Relaxed structures: P21/c Bi2O3(010) on F-43m BeSe(100)

2 cells of Bi2O3(010) on 6 of BeSe(100), with [001] along [01-1]; the film is strained by +3.5% and −4.4% in the plane and +0.9% along its normal. The learned potential PET-MAD placed the film on the substrate, for up to three pairs of terminations. DFT then relaxed up to 6 Å on each side of the interface, with the rest of the substrate held and the rest of the film rigid, and the same atoms of each slab alone.

The interface (42 Be, 40 Bi, 60 O and 42 Se atoms), relaxed in r2SCAN+rVV10:
184
Lattice="0 7.291 0 -10.9365 -3.6455 0 0 0 51.2" pbc="T T F"
Be -9.101 -1.821 6.886
Be -5.456 1.825 6.886
Be -1.81 5.47 6.886
Se -5.467 -0.166 6.961
Se -9.114 0.169 6.961
Se -1.823 0.169 6.961
Se -9.112 3.479 6.961
Se -1.821 3.479 6.961
Se -5.468 3.814 6.961
Be -10.935 -3.645 8.297
Be -7.29 0 8.297
Be -3.645 -0.004 8.3
Be -7.29 3.641 8.3
Be -3.644 3.646 8.297
Be 0.001 3.641 8.3
Se -10.93 -1.826 9.607
Se -7.296 -1.824 9.603
Se -7.284 1.82 9.607
Se -3.651 1.821 9.603
Se -3.639 5.465 9.607
Se -0.005 5.467 9.603
Be -9.113 -1.823 10.892
Be -5.468 -1.822 10.882
Be -9.114 1.823 10.882
Be -5.468 1.823 10.892
Be -1.823 1.823 10.882
Be -1.822 5.468 10.892
Se -9.114 0 12.166
Se -5.468 0 12.166
Se -1.823 0 12.166
Se -9.114 3.646 12.166
Se -5.468 3.646 12.166
Se -1.823 3.646 12.166
Be -7.291 0 13.455
Be -3.646 0 13.455
Be 0 0 13.455
Be -7.291 3.646 13.455
Be -3.646 3.646 13.455
Be 0 3.645 13.455
Se -7.291 -1.823 14.744
Se -7.291 1.823 14.744
Se -3.646 1.823 14.744
Se 0 1.823 14.744
Se -3.646 5.468 14.744
Se 0 5.468 14.744
Be -9.114 -1.823 16.033
Be -5.468 -1.823 16.033
Be -9.114 1.823 16.033
Be -5.468 1.823 16.033
Be -1.823 1.823 16.033
Be -1.823 5.468 16.033
Se -9.114 0 17.322
Se -5.468 0 17.322
Se -1.823 0 17.322
Se -9.114 3.646 17.322
Se -5.468 3.646 17.322
Se -1.823 3.646 17.322
Be -10.924 -3.638 18.591
Be -10.91 -0.014 18.619
Be -7.3 0.004 18.642
Be -3.66 0.021 18.567
Be -7.303 3.64 18.636
Be -3.649 3.62 18.588
Se -10.89 1.839 19.842
Se -10.883 -1.849 19.882
Se -7.323 -1.832 19.92
Se -7.3 1.829 19.924
Se -3.671 1.798 19.903
Se -3.683 5.531 19.917
Be -1.753 1.806 21.127
Be -1.719 5.468 21.114
Be -9.13 1.897 21.239
Be -9.1 -1.917 21.294
Be -5.528 1.875 21.278
Be -5.616 5.414 21.302
Be -3.635 -0.209 21.749
Se -1.962 3.656 22.277
Se -9.223 0.027 22.444
Se -1.696 -0.031 22.471
Se -5.529 -0.006 22.57
Se -5.369 3.658 22.584
Se -9.112 3.603 22.663
Be -0.196 3.647 23.443
Be -7.17 3.09 23.606
O -6.982 2.245 24.83
Bi -2.414 2.03 24.942
O -0.545 3.373 24.865
Bi -7.806 0.279 25.012
O -9.319 1.344 26.12
O -3.65 3.324 26.138
Bi -10.247 3.498 26.105
Bi -4.809 5.639 26.129
O -3.659 0.468 26.275
O -9.143 -1.415 26.382
O -1.105 1.413 26.585
O -6.478 -0.341 26.838
Bi -10.787 -0.015 26.91
Bi -5.324 2.198 26.865
O -0.903 6.006 27.027
O -6.229 4.254 27.105
Bi -2.352 0.055 27.924
Bi -7.865 -1.819 28.029
O -9.286 3.689 28.026
O -3.799 5.636 28.018
O -4.151 2.152 28.803
O -9.355 0.162 28.908
Bi -7.946 1.829 28.998
Bi -2.529 3.738 28.963
O -0.977 2.402 30.055
Bi -10.797 -3.425 30.165
Bi -5.338 -1.586 30.168
O -6.474 0.559 30.177
O -6.586 3.377 30.303
O -1.118 5.2 30.303
O -9.137 2.343 30.717
O -3.669 4.166 30.717
O -9.257 -2.159 30.946
O -3.789 -0.336 30.946
Bi -10.383 0.022 30.886
Bi -4.915 1.845 30.886
Bi -7.759 3.843 32.046
Bi -2.29 5.666 32.046
O -6.326 -1.762 32.158
O -0.858 0.061 32.158
O -6.323 1.88 32.931
O -0.855 3.702 32.931
Bi -7.757 0.196 33.042
Bi -2.289 2.018 33.042
O -9.259 1.486 34.141
O -3.791 3.309 34.141
Bi -10.379 3.667 34.204
Bi -4.91 5.49 34.204
O -9.135 -1.302 34.366
O -3.667 0.521 34.366
O -6.587 -0.27 34.785
O -1.118 1.553 34.785
Bi -10.805 0.229 34.951
Bi -5.337 2.052 34.951
O -6.464 4.234 35.014
O -0.996 6.057 35.014
Bi -7.963 -1.768 36.109
Bi -2.495 0.055 36.109
O -9.399 3.839 36.226
O -3.931 5.662 36.226
O -9.4 0.197 37
O -3.932 2.019 37
Bi -7.962 1.878 37.109
Bi -2.494 3.7 37.109
O -6.466 0.589 38.207
O -0.998 2.412 38.207
Bi -10.807 -3.416 38.271
Bi -5.338 -1.593 38.271
O -6.586 3.377 38.437
O -1.118 5.2 38.437
O -9.137 2.343 38.851
O -3.669 4.166 38.851
Bi -10.383 0.022 39.019
Bi -4.915 1.845 39.019
O -9.257 -2.159 39.08
O -3.789 -0.336 39.08
O -6.365 -1.751 40.25
O -0.896 0.071 40.25
Bi -7.764 3.871 40.156
Bi -2.296 5.694 40.156
Bi -7.744 0.146 41.243
O -6.294 1.893 41.188
Bi -2.276 1.969 41.243
O -0.826 3.716 41.188
O -9.334 1.438 42.224
O -3.865 3.261 42.224
Bi -10.277 3.623 42.424
Bi -4.809 5.446 42.424
O -9.04 -1.276 42.568
O -3.571 0.546 42.568
O -6.484 -0.27 42.902
O -1.016 1.553 42.902
Bi -10.834 0.176 43.084
Bi -5.366 1.999 43.084
O -6.429 4.198 43.195
O -0.961 6.021 43.195
Bi -7.875 -1.942 44.245
Bi -2.407 -0.119 44.245
O -9.331 3.856 44.307
O -3.863 5.679 44.307

The strained slab of P21/c Bi2O3(010) alone (40 Bi and 60 O atoms), relaxed in r2SCAN+rVV10:
100
Lattice="0 7.291 0 -10.9365 -3.6455 0 0 0 33.6" pbc="T T F"
O -6.388 1.88 7.089
O -0.92 3.702 7.089
Bi -7.856 0.392 7.155
Bi -2.388 2.214 7.154
O -9.289 1.547 8.209
O -3.821 3.37 8.209
Bi -10.366 3.746 8.308
Bi -4.898 5.569 8.308
O -9.229 -1.259 8.485
O -3.761 0.564 8.485
O -6.683 -0.275 8.831
O -1.215 1.548 8.831
Bi -10.916 0.294 8.967
Bi -5.447 2.116 8.966
O -6.4 4.31 9.146
O -0.932 6.133 9.146
Bi -7.984 -1.698 10.151
Bi -2.516 0.125 10.151
O -9.426 3.858 10.186
O -3.958 5.681 10.186
O -9.347 0.212 11.144
O -3.879 2.035 11.144
Bi -7.956 1.876 11.222
Bi -2.488 3.698 11.222
O -6.459 0.615 12.29
O -0.991 2.438 12.29
Bi -10.81 -3.402 12.385
Bi -5.342 -1.58 12.385
O -6.587 3.405 12.528
O -1.119 5.228 12.528
O -9.138 2.371 12.942
O -3.67 4.194 12.942
Bi -10.384 0.051 13.11
Bi -4.915 1.873 13.11
O -9.258 -2.13 13.17
O -3.79 -0.308 13.17
Bi -7.759 3.871 14.27
Bi -2.291 5.694 14.27
O -6.327 -1.733 14.383
O -0.859 0.089 14.383
O -6.324 1.908 15.155
O -0.855 3.731 15.155
Bi -7.758 0.224 15.267
Bi -2.29 2.046 15.267
O -9.26 1.514 16.365
O -3.791 3.337 16.365
Bi -10.38 3.695 16.429
Bi -4.911 5.518 16.429
O -9.136 -1.274 16.591
O -3.668 0.549 16.591
O -6.587 -0.241 17.009
O -1.119 1.582 17.009
Bi -10.806 0.257 17.176
Bi -5.338 2.08 17.176
O -6.465 4.263 17.238
O -0.997 6.085 17.238
Bi -7.964 -1.74 18.334
Bi -2.496 0.083 18.334
O -9.4 3.868 18.451
O -3.932 5.69 18.451
O -9.4 0.225 19.224
O -3.932 2.048 19.224
Bi -7.963 1.906 19.334
Bi -2.495 3.729 19.334
O -6.467 0.618 20.432
O -0.999 2.44 20.432
Bi -10.808 -3.388 20.495
Bi -5.339 -1.565 20.495
O -6.587 3.405 20.661
O -1.119 5.228 20.661
O -9.138 2.371 21.076
O -3.67 4.194 21.076
Bi -10.384 0.051 21.244
Bi -4.915 1.873 21.244
O -9.258 -2.13 21.304
O -3.79 -0.308 21.304
Bi -7.765 3.899 22.38
Bi -2.297 5.722 22.38
O -6.366 -1.723 22.474
O -0.897 0.1 22.474
O -6.295 1.921 23.412
O -0.826 3.744 23.412
Bi -7.745 0.175 23.468
Bi -2.277 1.997 23.468
O -9.334 1.466 24.448
O -3.866 3.289 24.448
Bi -10.278 3.651 24.649
Bi -4.809 5.474 24.649
O -9.04 -1.248 24.792
O -3.572 0.575 24.792
O -6.485 -0.242 25.127
O -1.017 1.581 25.127
Bi -10.835 0.204 25.308
Bi -5.367 2.027 25.308
O -6.43 4.226 25.42
O -0.962 6.049 25.42
Bi -7.876 -1.913 26.469
Bi -2.408 -0.09 26.469
O -9.332 3.884 26.532
O -3.864 5.707 26.532

The interface (42 Be, 40 Bi, 60 O and 42 Se atoms), relaxed in r2SCAN+rVV10:
184
Lattice="0 7.291 0 -10.9365 -3.6455 0 0 0 53.76" pbc="T T F"
Se -5.472 -0.001 6.701
Se -9.117 3.645 6.701
Se -1.826 3.645 6.701
Be -6.823 -0.001 8.249
Be -10.468 3.644 8.249
Be -3.177 3.644 8.249
Be -4.125 -0.001 8.251
Be -7.77 3.645 8.251
Be -0.479 3.644 8.251
Se -7.295 -1.823 9.408
Se -7.29 1.821 9.406
Se -3.649 1.822 9.408
Se 0 1.821 9.406
Se -3.645 5.467 9.406
Se -0.004 5.468 9.408
Be -9.116 -1.798 10.707
Be -9.115 1.795 10.703
Be -5.47 1.847 10.707
Be -1.824 1.795 10.703
Be -5.47 5.441 10.703
Be -1.825 5.493 10.707
Se -9.113 0 11.997
Se -5.468 -0.004 11.974
Se -1.822 0 11.997
Se -9.113 3.642 11.974
Se -5.468 3.645 11.997
Se -1.822 3.642 11.974
Be -7.291 0 13.265
Be -3.646 0 13.265
Be 0 0 13.265
Be -7.291 3.646 13.265
Be -3.646 3.646 13.265
Be 0 3.645 13.265
Se -7.291 -1.823 14.554
Se -7.291 1.823 14.554
Se -3.646 1.823 14.554
Se 0 1.823 14.554
Se -3.646 5.468 14.554
Se 0 5.468 14.554
Be -9.114 -1.823 15.843
Be -5.468 -1.823 15.843
Be -9.114 1.823 15.843
Be -5.468 1.823 15.843
Be -1.823 1.823 15.843
Be -1.823 5.468 15.843
Se -9.114 0 17.131
Se -5.468 0 17.131
Se -1.823 0 17.131
Se -9.114 3.646 17.131
Se -5.468 3.646 17.131
Se -1.823 3.646 17.131
Be -7.291 0 18.42
Be -3.646 0 18.42
Be 0 0 18.42
Be -7.291 3.646 18.42
Be -3.646 3.646 18.42
Be 0 3.646 18.42
Se -7.296 -1.821 19.696
Se -7.293 1.824 19.721
Se -3.636 1.825 19.693
Se -0.003 1.825 19.72
Se -3.632 5.469 19.707
Se -0.002 5.468 19.699
Be -9.094 -1.817 20.994
Be -5.481 -1.817 20.962
Be -9.147 1.821 20.996
Be -5.43 1.831 20.98
Be -1.848 1.826 21.001
Be -1.794 5.469 21
Se -9.126 0 22.314
Se -5.452 -0.003 22.261
Se -1.825 0.001 22.312
Se -9.124 3.649 22.297
Se -1.826 3.649 22.319
Se -5.448 3.667 22.267
Be -7.265 0.505 23.4
Be -7.272 3.18 23.399
Be -3.663 -0.459 23.477
Be -0.001 0.459 23.488
Be -0.012 3.18 23.505
Be -3.657 4.134 23.486
Se -7.139 1.851 24.938
Se -0.025 1.81 25.043
Se -3.646 5.489 25.034
O -1.791 3.893 27.613
Bi -8.732 0.543 27.736
O -7.313 2.099 27.733
Bi -3.263 2.404 27.656
O -10.183 1.715 28.741
Bi -5.763 -1.546 28.849
Bi -0.274 0.272 28.817
O -4.681 3.551 28.75
O -10.086 -1.078 29.033
O -4.62 0.748 29.005
O -2.071 1.716 29.31
O -7.539 -0.099 29.418
Bi -0.866 4.112 29.496
Bi -6.29 2.299 29.56
O -7.242 4.489 29.733
O -1.792 6.309 29.652
O -10.296 -3.261 30.713
Bi -8.851 -1.522 30.711
O -4.797 -1.422 30.717
Bi -3.353 0.306 30.654
O -10.212 0.403 31.673
Bi -8.821 2.065 31.75
O -4.724 2.223 31.684
Bi -3.344 3.892 31.756
O -7.317 0.807 32.824
O -1.843 2.629 32.823
Bi -6.196 -1.384 32.912
Bi -0.732 0.437 32.914
O -7.444 3.599 33.058
O -1.975 5.421 33.058
O -9.995 2.564 33.472
O -4.526 4.387 33.472
Bi -5.772 2.067 33.641
Bi -0.304 3.89 33.641
O -10.114 -1.937 33.701
O -4.646 -0.114 33.701
Bi -8.616 4.065 34.801
Bi -3.148 5.888 34.801
O -7.183 -1.54 34.913
O -1.715 0.283 34.913
O -7.18 2.101 35.686
O -1.712 3.924 35.686
Bi -8.615 0.417 35.798
Bi -3.146 2.24 35.798
O -10.116 1.708 36.896
O -4.648 3.53 36.896
Bi -5.768 -1.58 36.959
Bi -0.3 0.243 36.959
O -9.993 -1.08 37.121
O -4.524 0.742 37.121
O -7.444 -0.048 37.54
O -1.976 1.775 37.54
Bi -6.194 2.273 37.707
Bi -0.726 4.096 37.707
O -7.322 4.456 37.769
O -1.854 6.279 37.769
Bi -8.821 -1.546 38.864
Bi -3.352 0.277 38.864
O -10.257 -3.23 38.981
O -4.788 -1.407 38.981
O -10.257 0.418 39.755
O -4.789 2.241 39.755
Bi -8.82 2.099 39.864
Bi -3.351 3.922 39.864
Bi -6.196 -1.372 41.026
Bi -0.728 0.451 41.026
O -7.324 0.811 40.963
O -1.855 2.634 40.963
O -7.444 3.599 41.192
O -1.975 5.421 41.192
O -9.995 2.564 41.606
O -4.526 4.387 41.606
O -10.114 -1.937 41.835
O -4.646 -0.114 41.835
Bi -5.772 2.067 41.775
Bi -0.304 3.89 41.775
Bi -8.621 4.092 42.911
Bi -3.153 5.915 42.911
O -7.222 -1.53 43.005
O -1.754 0.293 43.005
O -7.151 2.114 43.943
O -1.683 3.937 43.943
Bi -8.602 0.368 43.998
Bi -3.134 2.191 43.998
O -10.191 1.66 44.979
O -4.723 3.482 44.979
Bi -5.666 -1.624 45.179
Bi -0.198 0.199 45.179
O -9.897 -1.055 45.323
O -4.429 0.768 45.323
O -7.341 -0.049 45.658
O -1.873 1.774 45.658
Bi -6.223 2.22 45.839
Bi -0.755 4.043 45.839
O -7.287 4.419 45.951
O -1.818 6.242 45.951
Bi -8.733 -1.72 47
Bi -3.264 0.103 47
O -10.189 -3.214 47.063
O -4.72 -1.391 47.063
